Relaxed structures from a DFT study of an O vacancy in amorphous Ga2O3

They can include metastable forms and reference structures, such as a clean host or a free molecule. Learned potentials proposed many of the starting structures, and made any amorphous part.

A periodic cell (Ga72O107, charge +2), relaxed in r2SCAN:
179
Lattice="12.8193 0 0 0 12.8193 0 0 0 12.8193" pbc="T T T"
O 11.823 9.554 0.012
O 3.869 8.001 0.239
O 2.632 12.633 0.301
O 10.709 2.39 0.446
Ga 11.531 4.087 0.385
O 6.578 8.796 0.366
O 8.144 3.817 0.511
O 1.609 9.903 0.547
O 5.902 12.744 0.514
Ga 6.505 1.668 0.59
O 0.384 7.464 0.624
O 9.496 11.62 0.553
Ga 1.539 1.197 0.825
Ga 1.907 4.709 0.836
Ga 4.765 6.473 0.936
Ga 3.116 10.985 1.011
O 6.608 5.575 1.312
O 12.745 0.336 1.463
O 1.986 2.88 1.477
Ga 10.517 6.958 1.546
O 8.789 7.731 1.491
Ga 0.107 9.077 1.709
O 10.867 5.162 1.786
O 3.593 5.354 1.783
Ga 11.353 1.461 1.897
O 4.765 10.662 2.05
Ga 7.201 7.101 2.199
O 6.624 2.283 2.303
Ga 7.342 4.003 2.268
Ga 9.156 12.036 2.315
Ga 5.565 12.329 2.435
O 5.424 7.529 2.505
O 12.127 3.008 2.602
O 1.079 5.11 2.575
O 11.429 8.151 2.572
O 4.372 0.99 2.728
O 12.327 10.541 2.763
O 2.346 11.328 2.847
O 9.928 0.806 2.947
O 1.537 8.402 2.936
O 7.369 12.09 2.915
Ga 0.507 12.115 3.019
Ga 1.208 3.193 3.126
Ga 5.274 9.264 3.131
O 1.629 0.977 3.357
O 8.836 3.978 3.377
Ga 10.785 4.08 3.427
Ga 5.108 2.539 3.518
Ga 1.429 6.641 3.548
O 5.793 4.356 3.575
Ga 4.094 5.18 3.572
O 9.469 10.723 3.553
Ga 10.924 9.526 3.769
Ga 3.188 0.036 3.945
O 7.829 6.637 3.865
O 6.937 9.398 4.027
Ga 2.267 9.727 4.027
O 3.421 3.473 4.1
O 4.877 12.074 4.441
O 12.389 0.097 4.49
O 3.017 6.351 4.53
O 4.033 9.236 4.488
Ga 7.8 10.996 4.466
Ga 8.615 5.204 4.738
O 10.496 5.451 4.75
Ga 9.692 1.326 4.809
O 10.898 2.745 4.911
Ga 8.067 8.147 4.899
O 9.887 8.263 4.911
O 1.001 3.093 4.965
O 1.39 10.81 5.135
O 0.467 6.847 5.163
Ga 0.852 1.217 5.271
O 5.673 2.063 5.256
O 11.559 10.039 5.479
Ga 5.775 0.267 5.678
O 2.548 0.572 5.726
O 8.357 2.152 5.78
Ga 2.643 3.508 5.811
Ga 11.741 11.832 5.814
O 7.387 12.208 5.81
Ga 11.674 6.325 5.884
O 10.055 12.625 5.866
O 7.476 4.943 6.101
Ga 6.452 3.366 6.319
Ga 4.198 8.909 6.32
O 8.526 9.997 6.271
Ga 1.98 6.817 6.377
Ga 11.641 3.165 6.539
O 7.23 7.68 6.489
O 2.381 8.659 6.458
Ga 10.338 9.189 6.602
O 12.359 4.819 6.794
O 0.01 1.796 6.944
O 2.369 5.025 6.897
Ga 1.419 10.511 6.92
O 5.118 4.569 6.999
Ga 6.189 6.153 6.998
O 5.486 9.987 7.13
O 10.935 7.455 7.214
Ga 8.833 11.837 7.151
O 0.06 11.894 7.245
O 3.243 2.593 7.299
O 4.706 7.382 7.296
O 5.025 0.247 7.399
Ga 3.128 0.638 7.522
Ga 7.208 9.304 7.452
Ga 8.79 2.216 7.559
O 2.899 11.348 7.74
O 10.359 3.113 7.931
O 7.179 2.954 8.035
O 10.328 10.572 7.992
O 1.013 6.848 8.097
Ga 5.568 11.527 8.214
O 8.937 0.532 8.276
Ga 3.602 4.224 8.317
Ga 0.635 5.043 8.351
O 0.507 9.773 8.433
O 7.425 11.198 8.438
Ga 0.241 1.213 8.691
O 6.611 5.955 8.834
Ga 11.98 11.078 8.809
Ga 10.958 6.786 8.953
O 2.018 0.816 9.098
Ga 4.344 7.563 9.146
O 7.875 8.823 9.122
O 11.699 0.105 9.246
Ga 6.637 4.134 9.335
O 11.8 5.169 9.346
Ga 0.987 8.233 9.305
O 2.945 8.758 9.303
O 1.82 4.092 9.375
Ga 3.051 10.587 9.423
O 3.687 5.891 9.453
O 9.303 6.452 9.626
O 4.897 3.512 9.659
Ga 10.954 3.527 9.746
Ga 10.025 0.528 9.757
O 12.553 2.614 9.846
O 4.754 11.221 9.8
Ga 7.422 7.208 9.911
O 11.966 7.854 10.042
Ga 8.112 10.45 10.077
O 9.748 2.191 10.435
O 5.594 8.134 10.41
O 11.992 10.832 10.741
O 1.918 11.33 10.691
O 9.406 11.895 10.749
O 7.697 4.245 10.816
Ga 2.364 0.276 11.014
O 4.217 0.717 11.021
Ga 1.145 3.239 10.98
Ga 4.444 2.532 11.168
Ga 3.566 5.282 11.163
O 1.182 8.552 11.191
O 6.939 11.327 11.314
Ga 9.447 5.857 11.356
O 9.117 9.491 11.486
O 10.401 4.317 11.611
Ga 5.178 11.979 11.612
O 2.991 3.565 11.656
O 7.853 6.777 11.713
Ga 0.705 10.333 11.718
O 1.254 1.515 11.783
Ga 12.115 7.859 11.897
Ga 10.553 10.629 11.94
O 5.147 5.676 12.057
Ga 5.153 8.952 12.064
Ga 9.18 2.766 12.154
Ga 8.192 12.299 12.225
Ga 6.707 4.65 12.348
O 2.297 5.999 12.293
O 4.213 10.547 12.256
O 5.687 2.959 12.429
O 8.084 1.254 12.504
O 0.379 4.185 12.488
O 10.584 6.949 12.468
Ga 8.238 8.373 12.643
Ga 2.069 7.82 12.701

A periodic cell (Ga72O107, charge +2), relaxed in HSE06:
179
Lattice="12.8193 0 0 0 12.8193 0 0 0 12.8193" pbc="T T T"
O 3.864 7.988 0.224
O 6.576 8.831 0.338
O 2.624 12.635 0.306
Ga 11.52 4.106 0.374
O 10.707 2.409 0.455
O 8.13 3.804 0.508
O 1.607 9.907 0.544
O 9.503 11.634 0.546
O 5.883 12.756 0.517
Ga 6.506 1.667 0.59
O 0.383 7.475 0.619
Ga 1.534 1.2 0.817
Ga 1.9 4.708 0.849
Ga 4.764 6.473 0.94
Ga 3.111 10.99 1.01
O 6.613 5.571 1.314
O 12.746 0.356 1.472
O 1.968 2.879 1.484
Ga 10.513 6.965 1.534
O 8.78 7.721 1.475
Ga 0.11 9.081 1.708
O 10.872 5.172 1.784
O 3.593 5.358 1.787
Ga 11.35 1.474 1.899
O 4.753 10.67 2.06
Ga 7.209 7.086 2.204
O 6.62 2.283 2.299
Ga 7.336 3.998 2.267
Ga 9.154 12.043 2.306
Ga 5.561 12.334 2.43
O 5.442 7.549 2.477
O 12.113 3.014 2.621
O 1.087 5.108 2.584
O 11.413 8.17 2.551
O 4.378 0.994 2.744
O 12.333 10.545 2.756
O 9.935 0.803 2.947
O 1.527 8.399 2.947
O 2.342 11.329 2.856
O 7.368 12.093 2.902
Ga 0.508 12.119 3.017
Ga 1.183 3.191 3.127
Ga 5.275 9.27 3.13
O 1.63 0.97 3.366
O 8.832 4.003 3.37
Ga 10.774 4.09 3.43
Ga 5.119 2.537 3.532
O 9.46 10.726 3.538
O 5.789 4.354 3.562
Ga 4.087 5.163 3.57
Ga 1.438 6.639 3.558
Ga 10.916 9.533 3.757
Ga 3.191 0.038 3.947
O 7.83 6.652 3.873
O 6.932 9.408 4.032
Ga 2.269 9.726 4.025
O 3.44 3.468 4.122
O 4.881 12.084 4.442
O 12.403 0.088 4.498
O 3.023 6.343 4.524
O 4.032 9.226 4.487
Ga 7.796 11.005 4.451
Ga 8.61 5.215 4.738
Ga 9.705 1.319 4.813
O 10.491 5.449 4.761
O 10.894 2.748 4.917
Ga 8.06 8.162 4.905
O 9.877 8.276 4.903
O 1.016 3.081 4.964
O 1.393 10.784 5.148
O 0.471 6.827 5.17
Ga 0.862 1.208 5.273
O 5.691 2.062 5.267
O 11.549 10.039 5.462
Ga 5.78 0.265 5.681
O 2.552 0.565 5.731
O 8.372 2.141 5.778
Ga 2.646 3.508 5.817
Ga 11.746 11.822 5.813
O 7.392 12.203 5.802
Ga 11.68 6.308 5.893
O 10.062 12.615 5.86
O 7.464 4.944 6.09
Ga 6.447 3.372 6.333
Ga 4.204 8.898 6.319
O 8.526 9.992 6.277
Ga 1.975 6.809 6.385
Ga 11.643 3.153 6.542
O 7.229 7.685 6.49
O 2.396 8.637 6.471
Ga 10.34 9.187 6.588
O 12.363 4.804 6.801
O 0.014 1.789 6.943
O 2.38 5.025 6.897
Ga 1.425 10.51 6.93
O 5.127 4.57 7.019
Ga 6.196 6.154 7.008
O 5.485 9.982 7.134
Ga 8.838 11.831 7.143
O 10.938 7.45 7.207
O 0.056 11.88 7.244
O 3.241 2.593 7.302
O 4.721 7.384 7.308
O 5.023 0.234 7.395
Ga 3.131 0.638 7.522
Ga 7.207 9.307 7.454
Ga 8.792 2.21 7.551
O 2.898 11.342 7.752
O 10.363 3.096 7.933
O 7.193 2.963 8.034
O 10.337 10.568 7.975
O 1.013 6.841 8.105
Ga 5.565 11.52 8.217
O 8.949 0.528 8.268
Ga 3.6 4.223 8.322
Ga 0.625 5.043 8.363
O 0.509 9.771 8.435
O 7.424 11.202 8.435
Ga 0.243 1.214 8.691
O 6.625 5.955 8.834
Ga 11.98 11.075 8.803
Ga 10.957 6.79 8.949
O 2.016 0.808 9.092
Ga 4.334 7.556 9.147
O 7.849 8.835 9.134
O 11.706 0.103 9.243
Ga 6.635 4.136 9.333
O 11.782 5.165 9.336
Ga 0.986 8.233 9.303
O 2.942 8.754 9.311
O 1.813 4.098 9.378
Ga 3.054 10.582 9.43
O 3.694 5.88 9.467
O 9.305 6.473 9.628
Ga 10.034 0.53 9.746
O 4.902 3.501 9.653
Ga 10.955 3.519 9.743
O 12.558 2.617 9.843
O 4.754 11.218 9.802
Ga 7.413 7.215 9.913
O 11.975 7.84 10.043
Ga 8.1 10.462 10.079
O 9.762 2.186 10.445
O 5.578 8.123 10.411
O 11.995 10.833 10.736
O 1.923 11.327 10.697
O 9.413 11.9 10.738
O 7.685 4.258 10.816
Ga 2.363 0.273 11.009
O 4.21 0.713 11.023
Ga 1.146 3.241 10.983
Ga 4.446 2.525 11.158
Ga 3.564 5.276 11.175
O 1.18 8.55 11.191
Ga 9.443 5.869 11.349
O 6.945 11.366 11.305
O 9.107 9.512 11.494
O 2.995 3.556 11.643
O 10.387 4.324 11.609
Ga 5.178 11.982 11.62
O 7.858 6.795 11.705
Ga 0.706 10.328 11.714
O 1.261 1.514 11.778
Ga 12.114 7.867 11.896
Ga 10.556 10.63 11.932
O 5.142 5.661 12.073
Ga 5.142 8.95 12.059
Ga 9.182 2.765 12.159
Ga 8.215 12.31 12.206
Ga 6.697 4.631 12.35
O 2.295 5.987 12.305
O 4.218 10.551 12.262
O 5.688 2.944 12.417
O 8.087 1.254 12.508
O 0.375 4.179 12.493
O 10.591 6.946 12.462
Ga 8.226 8.384 12.639
Ga 2.065 7.812 12.695
O 11.827 9.559 12.817

A periodic cell (Ga72O107, charge +2), relaxed in r2SCAN:
179
Lattice="12.8193 0 0 0 12.8193 0 0 0 12.8193" pbc="T T T"
Ga 8.388 9.252 0.142
O 12.079 9.663 0.197
O 10.595 2.365 0.332
O 3.959 7.877 0.274
Ga 5.283 9.19 0.255
O 2.788 12.693 0.335
Ga 4.578 6.121 0.408
Ga 11.514 3.981 0.451
Ga 6.554 1.778 0.646
O 8.018 3.905 0.56
O 5.823 0.09 0.722
Ga 1.541 1.145 0.684
Ga 1.915 4.511 0.705
O 1.763 9.932 0.71
O 8.181 10.991 0.804
O 10.437 12.246 0.902
O 6.325 5.789 1.197
O 0.832 7.344 1.199
Ga 3.106 11.124 1.199
O 8.805 7.83 1.303
O 1.985 2.737 1.431
O 0.035 0.346 1.451
O 3.615 5.074 1.532
Ga 10.587 7.021 1.515
Ga 11.134 1.135 1.593
O 10.839 5.194 1.758
Ga 0.234 9.149 1.825
O 6.076 8.549 1.866
Ga 7.255 7.132 2.016
O 4.799 10.834 2.151
Ga 9.105 11.955 2.241
Ga 7.29 3.998 2.276
O 6.654 2.246 2.405
O 11.987 2.895 2.412
O 1.072 4.919 2.413
O 11.442 8.221 2.56
Ga 5.63 12.493 2.601
O 4.344 1.025 2.9
O 12.378 10.603 2.866
O 9.863 0.782 2.994
Ga 1.013 3.056 2.996
Ga 1.269 6.695 2.97
O 2.348 11.428 3.011
Ga 0.463 12.218 3.047
O 1.449 8.584 3.221
O 7.376 12.194 3.159
O 8.812 4.037 3.336
Ga 4.039 5.04 3.314
Ga 5.48 9.59 3.302
Ga 10.755 3.993 3.355
O 1.582 1.023 3.484
O 5.809 4.399 3.471
Ga 5.165 2.537 3.618
O 9.491 10.732 3.6
O 7.77 6.765 3.764
Ga 10.986 9.591 3.803
O 2.979 6.385 3.977
Ga 3.185 0.084 4.082
O 3.514 3.45 4.131
Ga 2.356 9.821 4.112
O 6.984 9.531 4.337
O 4.096 9.073 4.365
O 12.406 0.034 4.617
Ga 8.679 5.343 4.613
Ga 7.948 11.113 4.628
O 4.865 12.053 4.582
O 10.545 5.438 4.672
Ga 9.79 1.245 4.792
O 0.426 6.672 4.805
O 10.941 2.74 4.883
O 0.953 3.141 4.886
Ga 8.126 8.189 4.95
O 9.944 8.276 4.913
Ga 0.826 1.258 5.289
O 5.789 2.008 5.297
O 11.648 10.047 5.538
O 1.74 10.761 5.459
Ga 2.088 6.618 5.61
Ga 2.569 3.565 5.713
Ga 5.839 0.231 5.779
O 2.525 0.609 5.832
O 8.464 2.076 5.806
Ga 11.739 6.299 5.777
O 7.681 4.922 6.034
Ga 11.733 11.827 5.977
O 7.419 12.17 6.041
O 10.057 12.609 6.012
Ga 4.366 8.638 6.131
Ga 6.837 3.24 6.222
Ga 11.652 3.223 6.506
O 8.617 9.931 6.453
O 7.423 7.596 6.573
O 2.597 8.149 6.551
Ga 10.42 9.172 6.628
O 2.483 5.154 6.653
O 12.439 4.858 6.82
O 0.005 1.836 6.917
O 5.394 4.39 6.856
O 5.484 9.841 6.921
Ga 6.384 6.024 7.016
O 4.832 7.109 7.041
O 11.053 7.423 7.157
Ga 1.537 10.711 7.202
O 3.159 2.715 7.27
Ga 8.796 11.666 7.411
O 0.128 11.983 7.393
O 4.977 0.205 7.471
Ga 3.206 0.851 7.54
Ga 7.165 9.209 7.542
Ga 8.937 1.99 7.594
O 10.393 3.086 7.895
O 7.315 2.745 7.985
O 10.467 10.524 8.046
O 3.147 11.116 8.04
Ga 4.055 4.109 8.091
Ga 5.197 11.285 8.062
Ga 3.193 7.107 8.157
O 1.218 6.803 8.399
O 8.97 0.371 8.457
Ga 0.593 5.077 8.455
O 7.219 10.945 8.504
Ga 0.186 1.108 8.597
O 0.629 9.811 8.573
O 6.857 5.624 8.81
Ga 10.978 6.83 8.902
O 2.015 0.774 9.004
Ga 12.012 11.023 8.981
O 3.872 5.671 9.096
Ga 6.758 3.815 9.327
O 11.731 5.212 9.349
O 7.104 8.545 9.324
O 11.737 0.048 9.387
Ga 0.92 8.234 9.516
O 2.934 8.422 9.462
O 4.977 3.243 9.556
O 1.744 4.31 9.644
O 12.578 2.625 9.677
Ga 10.95 3.527 9.725
Ga 3.181 10.195 9.678
O 9.411 6.686 9.793
O 4.96 10.621 9.803
Ga 10.068 0.487 9.937
Ga 7.541 6.89 9.929
O 11.854 8.076 9.925
Ga 6.736 10.169 10.271
O 9.793 2.211 10.384
Ga 2.372 0.207 10.827
Ga 3.279 5.102 10.754
O 2.092 11.2 10.792
O 4.205 0.643 10.937
O 7.686 3.758 10.861
O 12.132 10.797 10.899
Ga 1.062 3.118 10.959
Ga 4.472 2.485 11.187
O 6.749 11.822 11.188
O 9.601 12.078 11.165
O 1.134 8.506 11.371
Ga 9.589 5.986 11.528
O 2.944 3.415 11.615
O 10.369 4.347 11.622
O 5.075 5.464 11.597
Ga 11.387 8.529 11.645
O 1.185 1.336 11.651
O 7.773 6.348 11.704
O 9.784 9.516 11.814
Ga 0.85 10.29 11.908
Ga 9.059 2.824 12.047
O 6.79 9.137 11.977
Ga 5.098 12.183 11.988
Ga 6.748 4.713 12.198
O 2.408 5.919 12.191
Ga 10.815 11.116 12.274
Ga 8.141 12.3 12.265
O 5.612 2.975 12.5
O 0.346 4.047 12.457
O 10.851 6.968 12.481
O 4.286 10.602 12.48
O 8.101 1.266 12.621
Ga 2.09 7.688 12.729

A periodic cell (Ga72O107, charge +2), relaxed in HSE06:
179
Lattice="12.8193 0 0 0 12.8193 0 0 0 12.8193" pbc="T T T"
Ga 8.386 9.265 0.141
O 3.964 7.852 0.245
Ga 5.277 9.168 0.237
O 12.087 9.645 0.181
O 10.586 2.376 0.344
Ga 4.588 6.103 0.41
O 2.804 12.701 0.362
O 7.998 3.897 0.549
Ga 11.504 3.988 0.455
Ga 6.562 1.786 0.645
O 5.826 0.103 0.726
Ga 1.549 1.144 0.688
Ga 1.901 4.516 0.722
O 1.749 9.96 0.722
O 8.195 11.004 0.794
O 10.449 12.246 0.896
O 6.331 5.801 1.203
O 0.853 7.351 1.204
Ga 3.103 11.129 1.215
O 8.787 7.842 1.298
O 1.971 2.742 1.435
O 0.04 0.366 1.467
O 3.609 5.078 1.533
Ga 10.57 7.031 1.513
Ga 11.136 1.138 1.588
O 10.837 5.208 1.756
Ga 0.237 9.154 1.822
O 6.05 8.559 1.867
Ga 7.241 7.153 2.022
O 4.784 10.86 2.18
Ga 9.116 11.96 2.232
Ga 7.28 4.015 2.266
O 6.651 2.265 2.397
O 11.976 2.914 2.417
O 1.075 4.924 2.423
O 11.431 8.232 2.546
Ga 5.632 12.507 2.6
O 4.357 1.037 2.917
O 12.376 10.606 2.86
O 9.879 0.777 2.992
Ga 0.996 3.057 2.995
Ga 1.272 6.702 2.975
O 2.342 11.428 3.033
Ga 0.465 12.217 3.05
O 7.382 12.209 3.144
O 1.438 8.588 3.229
O 8.807 4.074 3.319
Ga 4.03 5.038 3.312
Ga 5.465 9.602 3.307
Ga 10.746 4.009 3.356
O 1.587 1.022 3.487
O 5.801 4.409 3.458
Ga 5.178 2.548 3.629
O 9.485 10.738 3.591
O 7.769 6.79 3.763
Ga 10.98 9.598 3.796
O 2.978 6.387 3.97
Ga 3.192 0.09 4.079
O 3.533 3.459 4.15
Ga 2.349 9.818 4.123
O 6.979 9.549 4.328
O 4.092 9.078 4.378
O 12.422 0.027 4.625
Ga 8.677 5.369 4.604
Ga 7.938 11.129 4.605
O 4.871 12.072 4.588
O 10.541 5.444 4.679
Ga 9.807 1.246 4.787
O 0.427 6.666 4.81
O 10.943 2.751 4.883
O 0.967 3.129 4.884
O 9.929 8.292 4.911
Ga 8.115 8.211 4.955
Ga 0.837 1.251 5.288
O 5.816 2.012 5.299
O 11.632 10.053 5.529
O 1.729 10.728 5.482
Ga 2.09 6.611 5.604
Ga 2.572 3.568 5.715
Ga 5.845 0.236 5.786
O 2.529 0.603 5.832
O 8.481 2.075 5.799
Ga 11.746 6.288 5.786
O 7.68 4.933 6.018
Ga 11.734 11.824 5.978
O 7.426 12.168 6.032
O 10.065 12.615 6.006
Ga 4.363 8.626 6.139
Ga 6.861 3.245 6.219
Ga 11.662 3.214 6.506
O 8.611 9.923 6.47
O 2.497 5.156 6.641
O 7.407 7.605 6.566
O 2.604 8.122 6.553
Ga 10.417 9.172 6.62
O 12.443 4.849 6.828
O 0.014 1.829 6.915
O 5.415 4.385 6.863
O 5.473 9.831 6.931
Ga 6.388 6.025 7.015
O 4.833 7.1 7.048
O 11.05 7.421 7.156
Ga 1.533 10.715 7.219
O 3.164 2.717 7.27
Ga 8.792 11.658 7.404
O 0.12 11.974 7.397
O 4.97 0.193 7.468
Ga 3.207 0.854 7.535
Ga 7.156 9.211 7.547
Ga 8.95 1.976 7.58
O 10.408 3.06 7.893
O 7.343 2.753 7.975
O 10.472 10.519 8.04
Ga 4.08 4.097 8.087
O 3.143 11.11 8.052
Ga 5.186 11.276 8.066
Ga 3.19 7.086 8.155
O 8.979 0.363 8.447
O 1.211 6.8 8.405
Ga 0.573 5.085 8.475
O 7.205 10.946 8.502
Ga 0.186 1.108 8.598
O 0.63 9.815 8.591
O 6.868 5.623 8.805
Ga 10.973 6.841 8.904
O 2.014 0.766 8.995
Ga 12.009 11.023 8.983
O 3.853 5.643 9.097
Ga 6.774 3.812 9.314
O 11.7 5.209 9.334
O 7.108 8.549 9.326
O 11.735 0.048 9.38
O 2.934 8.416 9.444
O 5 3.226 9.541
Ga 0.928 8.233 9.518
O 12.581 2.618 9.685
Ga 10.953 3.514 9.719
O 1.707 4.327 9.672
Ga 3.177 10.185 9.681
O 9.412 6.706 9.8
O 4.954 10.606 9.802
Ga 10.068 0.483 9.93
Ga 7.544 6.893 9.921
O 11.867 8.061 9.945
Ga 6.724 10.169 10.268
O 9.805 2.204 10.39
Ga 2.373 0.203 10.814
O 7.693 3.749 10.849
Ga 3.263 5.081 10.756
O 2.106 11.197 10.805
O 4.202 0.631 10.945
O 12.141 10.813 10.905
Ga 1.058 3.112 10.972
Ga 4.483 2.471 11.168
O 6.737 11.81 11.199
O 9.602 12.083 11.164
O 1.175 8.511 11.366
Ga 9.579 5.978 11.522
O 2.951 3.388 11.582
O 10.364 4.347 11.624
O 5.067 5.441 11.602
Ga 11.368 8.525 11.649
O 1.196 1.326 11.655
O 7.763 6.329 11.685
O 9.786 9.527 11.821
Ga 0.855 10.281 11.908
Ga 9.06 2.82 12.044
O 6.792 9.136 11.977
Ga 5.092 12.183 12.009
Ga 6.744 4.696 12.177
O 2.397 5.892 12.194
Ga 10.821 11.12 12.266
Ga 8.137 12.303 12.252
O 5.621 2.959 12.477
O 0.34 4.035 12.471
O 10.819 6.973 12.482
O 4.296 10.6 12.509
O 8.102 1.264 12.615
Ga 2.094 7.66 12.719

A periodic cell (Ga72O107, charge +2), relaxed in r2SCAN:
179
Lattice="12.8193 0 0 0 12.8193 0 0 0 12.8193" pbc="T T T"
O 11.835 9.618 0.022
O 3.88 8.032 0.313
O 10.566 2.476 0.416
Ga 11.44 4.143 0.354
Ga 4.439 6.228 0.387
O 2.529 12.708 0.41
Ga 6.396 1.659 0.613
O 8.078 4.042 0.587
O 0.407 7.499 0.6
O 1.593 9.961 0.593
O 5.768 12.767 0.611
O 9.423 11.703 0.711
Ga 1.406 1.249 0.8
Ga 1.863 4.733 0.815
O 6.209 5.862 0.927
Ga 3.041 11.089 1.042
O 8.608 7.486 1.322
O 6.428 8.801 1.287
O 12.617 0.372 1.439
O 1.936 2.896 1.43
Ga 10.37 6.967 1.515
O 3.495 5.36 1.69
Ga 0.008 9.079 1.704
Ga 11.184 1.486 1.818
O 10.858 5.199 1.782
O 4.598 10.669 2.086
Ga 6.966 6.982 2.162
Ga 7.496 3.798 2.314
O 6.698 2.126 2.351
Ga 8.998 12.049 2.432
O 11.279 8.198 2.511
Ga 5.473 12.323 2.513
O 12.101 2.954 2.561
O 0.974 5.098 2.551
O 4.319 1.031 2.796
O 12.28 10.54 2.801
O 1.402 8.392 2.929
O 9.867 0.82 2.987
Ga 5.338 9.087 2.999
Ga 0.347 12.191 2.971
Ga 1.159 3.165 3.074
O 5.33 7.174 3.069
O 2.135 11.392 3.124
O 7.241 12.055 3.074
O 5.977 4.373 3.331
O 1.535 1.062 3.369
O 8.98 3.88 3.417
Ga 10.9 4.092 3.41
Ga 4.348 5.501 3.392
Ga 5.132 2.61 3.484
Ga 1.403 6.602 3.513
O 9.394 10.759 3.677
O 7.932 6.606 3.757
Ga 10.824 9.53 3.772
Ga 2.228 9.696 3.913
Ga 3.115 0.129 3.986
O 3.624 3.665 4.042
O 6.846 9.381 4.129
O 3.979 9.211 4.241
O 2.974 6.297 4.456
O 4.753 12.082 4.513
O 12.393 0.007 4.564
Ga 8.802 5.263 4.633
Ga 7.722 10.94 4.626
O 10.673 5.492 4.699
Ga 9.729 1.338 4.823
O 10.967 2.737 4.935
O 1.084 3.117 4.921
Ga 7.957 8.094 4.874
O 9.784 8.277 4.92
O 5.738 2.049 5.194
O 0.595 6.914 5.21
Ga 0.784 1.254 5.287
O 11.559 10.002 5.465
Ga 5.747 0.266 5.687
Ga 2.748 3.546 5.66
O 2.409 0.436 5.786
O 8.384 2.091 5.831
O 2.14 9.817 5.782
Ga 11.803 6.369 5.904
Ga 11.566 11.797 5.86
O 9.96 12.652 5.931
O 7.315 12.168 5.958
O 7.819 4.804 6.065
Ga 4.014 9.345 6.057
Ga 6.749 3.221 6.202
Ga 2.224 6.666 6.261
O 8.415 9.917 6.404
O 7.102 7.585 6.454
Ga 11.641 3.229 6.564
Ga 10.252 9.173 6.588
O 5.346 4.563 6.768
O 12.446 4.846 6.797
O 3.708 7.677 6.814
O 0.023 1.864 6.943
O 2.443 4.92 6.897
Ga 6.621 5.909 6.993
O 5.389 10.055 7.016
Ga 1.41 10.796 7.116
O 3.357 2.595 7.162
O 10.962 7.474 7.187
O 0.031 11.97 7.171
Ga 8.729 11.698 7.322
O 5.014 0.274 7.418
Ga 3.158 0.708 7.538
Ga 8.856 2.064 7.623
Ga 7.018 9.125 7.662
O 10.355 3.106 7.919
O 10.384 10.633 7.886
O 2.919 11.46 7.928
O 7.211 2.789 8.007
Ga 3.947 4.214 8.037
O 1.134 6.94 8.009
Ga 5.517 11.518 8.212
O 8.955 0.415 8.405
Ga 0.682 5.164 8.369
O 0.512 9.857 8.463
Ga 4.162 7.586 8.634
O 7.284 11.02 8.587
Ga 0.242 1.284 8.678
O 6.905 5.619 8.782
Ga 10.955 6.823 8.926
O 5.889 8.034 8.858
Ga 11.93 11.085 8.857
O 2.024 0.952 9.093
O 3.844 5.845 9.081
O 8.225 8.755 9.144
O 11.769 0.123 9.247
O 11.811 5.219 9.294
Ga 0.981 8.281 9.285
O 2.93 8.777 9.332
Ga 6.706 3.882 9.377
O 4.901 3.385 9.559
O 9.352 6.351 9.591
Ga 3.103 10.587 9.586
Ga 10.934 3.609 9.718
O 1.739 4.468 9.689
Ga 7.453 7.142 9.723
O 12.566 2.712 9.775
Ga 10.117 0.559 9.851
O 4.788 11.235 9.865
O 12.008 7.86 10.013
O 9.773 2.256 10.4
Ga 7.622 10.119 10.361
Ga 3.256 5.213 10.744
O 11.95 10.766 10.724
O 1.897 11.401 10.743
O 7.646 3.944 10.923
Ga 2.318 0.367 10.976
Ga 1.053 3.279 11.033
O 9.648 12.082 11.016
O 4.156 0.778 11.075
Ga 4.408 2.61 11.201
O 1.179 8.637 11.192
O 6.977 11.666 11.309
Ga 9.489 6.013 11.377
O 6.491 8.974 11.464
O 10.338 4.398 11.591
O 4.977 5.516 11.572
O 7.773 6.696 11.585
Ga 5.186 12.085 11.642
O 2.903 3.543 11.653
O 8.989 9.571 11.706
Ga 0.66 10.399 11.749
O 1.113 1.507 11.763
Ga 12.143 7.914 11.881
Ga 10.486 10.644 11.972
Ga 9.005 2.922 12.055
O 2.416 6.076 12.23
Ga 8.317 12.457 12.244
Ga 6.614 4.727 12.298
O 4.156 10.689 12.326
O 8.002 1.392 12.53
O 5.582 3.011 12.535
O 0.318 4.261 12.502
O 10.643 6.998 12.454
Ga 7.895 8.352 12.637
Ga 2.076 7.909 12.687
Ga 5.213 9.271 12.749
